Relaxed structures: In0.5625Ga0.4375As/In0.9375Al0.0625As0.875P0.125 on In0.625Al0.375As(001)

Each layer is strained to the substrate's lattice, and an alloy is one quasirandom cell.

Bulk In0.9375Al0.0625As0.875P0.125, strained in its (001) plane (1 Al, 14 As, 15 In and 2 P atoms), relaxed in r2SCAN+rVV10:
32
Lattice="8.3835 0 0 0 8.3835 0 0 0 12.299" pbc="T T T"
In 0 4.234 0.726
In 0.007 8.341 0.714
In 4.192 4.194 0.772
In 4.186 8.382 0.76
As 2.095 4.198 2.32
As 6.289 4.198 2.32
As 2.086 8.378 2.296
As 6.298 8.378 2.295
In 2.113 2.081 3.864
In 6.271 2.086 3.872
In 2.119 6.303 3.872
In 6.264 6.297 3.881
As 0.006 2.107 5.395
As 0.006 6.276 5.394
As 4.186 2.005 5.486
As 4.186 6.38 5.486
In 0 0 6.923
Al 4.188 8.378 6.929
In 0.043 4.192 6.96
In 4.151 4.199 6.964
As 2.189 8.373 8.379
As 6.191 8.372 8.376
P 2.091 4.202 8.468
As 6.294 4.202 8.465
In 2.109 2.116 9.925
In 6.273 2.074 9.964
In 2.07 6.268 9.965
In 6.315 6.308 10.003
As 0.01 2.091 11.493
As 4.181 2.101 11.516
P 0.01 6.291 11.49
As 4.182 6.283 11.513

A superlattice of the two layers (1 Al, 46 As, 11 Ga, 36 In and 2 P atoms), relaxed in r2SCAN:
96
Lattice="8.3835 0 0 0 8.3835 0 0 0 36.0282" pbc="T T T"
Ga 4.215 4.21 0.787
In 8.363 4.208 0.779
In 4.213 8.377 0.833
In 8.36 8.364 0.848
As 2.189 4.272 2.195
As 6.197 4.188 2.274
As 6.281 0.007 2.446
As 2.099 8.292 2.37
In 2.111 2.15 3.743
Ga 6.267 2.155 3.72
Ga 2.116 6.222 3.688
Ga 6.267 6.231 3.697
As 8.381 6.177 5.029
As 4.193 6.19 5.061
As 4.305 2.19 5.184
As 8.267 2.198 5.154
Ga 4.227 4.23 6.548
Ga 8.346 4.228 6.538
In 4.228 8.343 6.565
In 8.339 8.341 6.561
As 2.095 4.197 7.84
As 6.287 4.3 7.958
As 2.102 0.007 8.052
As 6.272 8.279 8.172
In 2.12 2.169 9.51
In 6.27 2.16 9.516
In 2.119 6.226 9.504
Ga 6.272 6.224 9.505
As 8.278 6.254 10.904
As 0.005 2.113 11.031
As 4.304 6.166 10.995
As 4.194 2.215 11.118
Ga 4.234 4.231 12.533
In 8.347 4.229 12.539
In 4.232 8.344 12.489
In 8.339 8.334 12.49
As 2.195 4.308 13.928
As 2.093 8.265 13.989
As 6.286 0 14.115
As 6.195 4.197 14.05
In 2.11 2.112 15.38
Ga 6.268 2.115 15.432
Ga 2.118 6.27 15.409
Ga 6.269 6.274 15.429
As 8.293 2.126 16.826
As 0.004 6.254 16.753
As 4.19 6.287 16.782
As 4.278 2.096 16.853
In 8.359 8.362 18.328
In 4.206 4.211 18.378
In 8.364 4.211 18.411
In 4.214 8.364 18.374
As 2.086 0.003 19.881
As 2.114 4.19 19.938
As 6.296 8.366 19.942
As 6.264 4.207 19.976
In 2.123 2.071 21.479
In 6.257 2.083 21.503
In 2.118 6.313 21.47
In 6.262 6.299 21.532
As 0.009 2.107 23.004
As 0.018 6.277 23.013
As 4.18 2.002 23.118
As 4.17 6.384 23.108
In 0.003 0.003 24.537
In 0.048 4.19 24.574
In 4.147 4.201 24.585
Al 4.184 8.376 24.551
As 2.189 8.373 25.993
As 6.191 8.37 25.985
P 2.089 4.204 26.088
As 6.298 4.203 26.081
In 2.11 2.113 27.534
In 6.274 2.069 27.574
In 2.071 6.274 27.578
In 6.315 6.313 27.618
As 0.014 2.072 29.098
As 4.179 2.1 29.123
P 0.013 6.312 29.102
As 4.181 6.286 29.128
In 0.005 4.232 30.593
In 4.177 0.003 30.671
In 4.189 4.191 30.677
In 0.018 8.344 30.656
As 6.282 0.006 32.21
As 2.075 4.197 32.203
As 6.311 4.187 32.186
As 2.105 8.379 32.249
In 6.266 6.278 33.743
In 2.109 2.114 33.786
In 6.278 2.108 33.775
In 2.122 6.27 33.793
As 8.382 2.075 35.317
As 8.364 6.307 35.278
As 4.196 2.19 35.389
As 4.218 6.202 35.371
